Relaxed surfaces of PdCo6Pt (Fm-3m)

Miller indices refer to the conventional cell with roughly a = 7.2 Å. A slab's termination, or an adsorbate's site, needn't be the most stable one. Unless it was free, the lattice is the bulk crystal's, which may come from another functional.

A (111) slab (18 Co, 3 Pd and 3 Pt atoms, net moment 33.6 μB), relaxed in PBEsol with the first 8 atoms held:
24
Lattice="5.0947 0 0 -2.5473 4.4121 0 0 0 24.6794" pbc="T T F"
Co 1.274 0.735 11.3
Co 3.821 0.735 11.3
Pd 0 2.941 11.3
Co 2.547 2.941 11.3
Pt 0 0 13.38
Co 2.547 0 13.38
Co -1.274 2.206 13.38
Co 1.274 2.206 13.38
Pd 0 0 7.061
Co -1.208 2.244 7.24
Co 1.208 2.244 7.24
Co 0 4.337 7.24
Co 0 1.453 9.189
Pt 2.547 1.471 9.242
Co -1.289 3.686 9.189
Co 1.289 3.686 9.189
Pd 2.547 1.471 15.45
Co 0 1.465 15.489
Co -1.279 3.68 15.489
Co 1.279 3.68 15.489
Co 1.212 0.7 17.469
Co 3.883 0.7 17.469
Pt 0 2.941 17.547
Co 2.547 3.013 17.469

A (110) slab (24 Co, 4 Pd and 4 Pt atoms, net moment 45.9 μB), relaxed in PBEsol:
32
Lattice="5.0947 0 0 0 7.2049 0 0 0 24.4693" pbc="T T F"
Co 1.184 1.783 7.351
Co 3.911 1.783 7.351
Pd 2.547 3.721 8.31
Pt 2.547 7.13 8.403
Co 0 0.057 8.454
Co 0 3.509 8.465
Co 1.324 1.814 9.648
Co 3.771 1.814 9.648
Co 1.251 5.402 9.716
Co 3.844 5.402 9.716
Co 2.547 3.656 10.917
Co 2.547 7.144 10.946
Pd 0 0.049 10.987
Pt 0 3.563 10.988
Co 1.263 5.406 12.189
Co 3.832 5.406 12.189
Co 1.285 1.804 12.28
Co 3.81 1.804 12.28
Co 0 3.542 13.523
Pd 2.547 3.651 13.482
Pt 2.547 7.165 13.481
Co 0 0.054 13.553
Co 1.296 1.8 14.753
Co 3.798 1.8 14.753
Co 1.223 5.416 14.821
Co 3.871 5.416 14.821
Co 2.547 3.66 16.015
Co 2.547 7.112 16.004
Pt 0 3.528 16.066
Pd 0 0.119 16.16
Co 1.363 5.385 17.119
Co 3.731 5.385 17.119

A (331) slab (42 Co, 7 Pd and 7 Pt atoms, net moment 79.7 μB), relaxed in PBEsol with the first 20 atoms held:
56
Lattice="5.0947 0 0 2.5473 11.1035 0 0 0 25.8505" pbc="T T F"
Pd 0 0 11.272
Co 2.547 0 11.272
Co 1.274 5.552 11.272
Co 3.821 5.552 11.272
Co 1.274 2.045 12.099
Co 3.821 2.045 12.099
Pt 2.547 7.597 12.099
Co 5.095 7.597 12.099
Pd 2.547 4.091 12.925
Co 5.095 4.091 12.925
Co 3.821 9.643 12.925
Co 6.368 9.643 12.925
Pt 2.547 0.584 13.752
Co 5.095 0.584 13.752
Co 3.821 6.136 13.752
Co 6.368 6.136 13.752
Co 1.274 2.63 14.578
Co 3.821 2.63 14.578
Co 2.547 8.182 14.578
Pd 5.095 8.182 14.578
Co 1.165 0.938 7.339
Co 3.93 0.938 7.339
Pd 2.547 2.972 7.892
Co 5.095 2.865 8.057
Co 3.699 8.519 8.18
Co 6.49 8.519 8.18
Pt 5.095 10.502 8.73
Co 2.547 10.52 8.75
Co 1.345 4.968 8.888
Co 3.75 4.968 8.888
Pd 5.095 6.971 9.54
Co 1.304 1.491 9.612
Co 3.79 1.491 9.612
Co 2.547 6.956 9.571
Co 2.547 3.532 10.413
Pt 5.095 3.512 10.473
Co 3.863 9.055 10.473
Co 6.326 9.055 10.473
Co 2.547 4.71 15.446
Pt 5.095 4.669 15.371
Co 3.821 10.21 15.432
Co 6.368 10.21 15.432
Co 2.547 1.163 16.234
Pd 5.095 1.189 16.203
Co 3.818 6.717 16.254
Co 6.372 6.717 16.254
Co 5.095 8.847 17.04
Co 1.274 3.246 17.081
Co 3.82 3.246 17.081
Pt 2.547 8.757 17.078
Co 5.095 5.244 17.743
Co 3.879 10.818 17.79
Co 6.31 10.818 17.79
Pd 2.547 5.288 17.933
Pt 2.547 1.75 18.647
Co 5.095 1.735 18.581

A (211) slab (42 Co, 7 Pd and 7 Pt atoms, net moment 80.1 μB), relaxed in PBEsol with the first 20 atoms held:
56
Lattice="5.0947 0 0 0 12.4793 0 0 0 24.5749" pbc="T T F"
Pd 0 0 10.817
Co 2.547 0 10.817
Pt 0 6.24 10.817
Co 2.547 6.24 10.817
Co 1.274 4.16 11.552
Co 3.821 4.16 11.552
Co 1.274 10.399 11.552
Co 3.821 10.399 11.552
Co 0 2.08 12.287
Pt 2.547 2.08 12.287
Co 0 8.32 12.287
Pd 2.547 8.32 12.287
Co 1.274 0 13.023
Co 3.821 0 13.023
Co 1.274 6.24 13.023
Co 3.821 6.24 13.023
Pd 0 4.16 13.758
Co 2.547 4.16 13.758
Pt 0 10.399 13.758
Co 2.547 10.399 13.758
Co 1.262 4.2 7.298
Co 3.833 4.2 7.298
Pt 0 2.077 7.873
Pd 0 8.309 7.874
Co 2.547 2.064 7.981
Co 2.547 8.111 8.146
Co 1.278 6.214 8.583
Co 3.816 6.214 8.583
Co 1.341 0.067 8.672
Co 3.753 0.067 8.672
Co 0 4.138 9.346
Pt 2.547 10.406 9.269
Pd 2.547 4.168 9.393
Co 0 10.394 9.422
Co 1.279 2.064 10.067
Co 3.816 2.064 10.067
Co 1.225 8.371 10.094
Co 3.869 8.371 10.094
Co 1.255 2.022 14.469
Co 3.84 2.022 14.469
Co 1.261 8.325 14.516
Co 3.834 8.325 14.516
Co 0 0.016 15.147
Pt 2.547 6.23 15.181
Co 0 6.274 15.24
Pd 2.547 12.471 15.369
Co 1.345 10.313 15.887
Co 3.749 10.313 15.887
Co 1.281 4.186 16.008
Co 3.813 4.186 16.008
Co 2.547 2.295 16.473
Pt 0 2.105 16.622
Co 2.547 8.328 16.578
Pd 0 8.335 16.777
Co 1.262 6.186 17.284
Co 3.833 6.186 17.284
